Relaxed surfaces of Ge9Se16F4 (I-4)

Miller indices refer to the conventional cell with roughly a = 5.6 Å, c = 45.5 Å. A slab's termination, or an adsorbate's site, needn't be the most stable one. Unless it was free, the lattice is the bulk crystal's, which may come from another functional.

A (001) slab (4 F, 9 Ge and 16 Se atoms), relaxed in r2SCAN+rVV10:
29
Lattice="5.6398 0 0 0 5.6398 0 0 0 35.544" pbc="T T F"
F 4.556 0.871 6.958
F 1.083 4.769 6.958
Ge 0 0 7.968
Se 1.468 1.461 9.046
Se 4.172 4.179 9.046
Ge 0 2.82 10.306
Se 4.245 1.376 11.561
Se 1.394 4.263 11.561
Ge 2.82 2.82 12.787
Se 1.384 1.412 14.038
Se 4.255 4.228 14.038
Ge 2.82 0 15.283
Se 4.231 1.438 16.526
Se 1.409 4.201 16.526
Ge 0 0 17.772
Se 1.438 1.409 19.018
Se 4.201 4.231 19.018
Ge 0 2.82 20.261
Se 4.228 1.384 21.506
Se 1.412 4.255 21.506
Ge 2.82 2.82 22.757
Se 1.376 1.394 23.983
Se 4.263 4.245 23.983
Ge 2.82 0 25.238
Se 4.179 1.468 26.498
Se 1.461 4.172 26.498
Ge 0 0 27.576
F 0.871 1.083 28.586
F 4.769 4.556 28.586

A (001) slab (8 F, 18 Ge and 32 Se atoms), relaxed in r2SCAN+rVV10 with the first 30 atoms held:
58
Lattice="5.6398 0 0 0 5.6398 0 0 0 58.324" pbc="T T F"
Ge 0 0 17.772
Se 1.44 1.409 19.017
Se 4.2 4.231 19.017
Ge 0 2.82 20.26
Se 4.229 1.382 21.505
Se 1.411 4.258 21.505
Ge 2.82 2.82 22.753
Se 1.376 1.398 23.982
Se 4.264 4.242 23.982
Ge 2.82 0 25.231
Se 4.186 1.469 26.486
Se 1.454 4.171 26.486
Ge 0 0 27.58
F 0.896 1.069 28.594
F 4.744 4.571 28.594
F 3.889 1.924 29.73
F 1.751 3.715 29.73
Ge 2.82 2.82 30.744
Se 1.351 1.366 31.838
Se 4.288 4.273 31.838
Ge 2.82 0 33.093
Se 4.218 1.444 34.342
Se 1.422 4.196 34.342
Ge 0 0 35.571
Se 1.438 1.409 36.819
Se 4.202 4.231 36.819
Ge 0 2.82 38.064
Se 4.229 1.38 39.307
Se 1.411 4.259 39.307
Ge 2.82 2.82 40.552
F 4.556 0.871 6.958
F 1.083 4.769 6.958
Ge 0 0 7.968
Se 1.468 1.461 9.046
Se 4.172 4.179 9.046
Ge 0 2.82 10.306
Se 4.245 1.376 11.561
Se 1.394 4.263 11.561
Ge 2.82 2.82 12.787
Se 1.384 1.412 14.038
Se 4.255 4.228 14.038
Ge 2.82 0 15.283
Se 4.231 1.438 16.526
Se 1.409 4.201 16.526
Se 1.381 1.411 41.798
Se 4.258 4.229 41.798
Ge 2.82 0 43.041
Se 4.232 1.436 44.286
Se 1.408 4.204 44.286
Ge 0 0 45.537
Se 1.444 1.426 46.763
Se 4.196 4.214 46.763
Ge 0 2.82 48.018
Se 4.281 1.352 49.278
Se 1.359 4.288 49.278
Ge 2.82 2.82 50.356
F 1.949 1.737 51.366
F 3.691 3.903 51.366
